Relaxed crystal structures

TaGa2 (P6222), relaxed in r2SCAN:
{"group": "P6_222", "cell": {"a": 5.028, "c": 6.771}, "sites": [["Ta", "3c", 0.5, 0, 0], ["Ga", "6i", 0.1751, 0.3502, 0]]}

ReGa2 (P6222), no spin, relaxed in r2SCAN:
{"group": "P6_222", "cell": {"a": 4.786, "c": 6.551}, "sites": [["Re", "3c", 0.5, 0, 0], ["Ga", "6i", 0.1671, 0.3342, 0]]}

TaGe2 (P6222), relaxed in r2SCANh:
{"group": "P6_222", "cell": {"a": 4.963, "c": 6.713}, "sites": [["Ta", "3c", 0.5, 0, 0], ["Ge", "6i", 0.163, 0.326, 0]]}

TaMo2 (I4/mmm), relaxed in r2SCAN:
{"group": "I4/mmm", "cell": {"a": 3.188, "c": 9.633}, "sites": [["Ta", "2a", 0, 0, 0], ["Mo", "4e", 0, 0, 0.3292]]}

TaCu2 (P63/mmc), relaxed in r2SCAN:
{"group": "P6_3/mmc", "cell": {"a": 4.87, "c": 7.877}, "sites": [["Ta", "4f", "1/3", "2/3", 0.0586], ["Cu", "2a", 0, 0, 0], ["Cu", "6h", 0.8307, 0.6614, 0.25]]}

TaSn2 (P6222), relaxed in r2SCAN:
{"group": "P6_222", "cell": {"a": 5.368, "c": 7.412}, "sites": [["Ta", "3c", 0.5, 0, 0], ["Sn", "6i", 0.1673, 0.3346, 0]]}
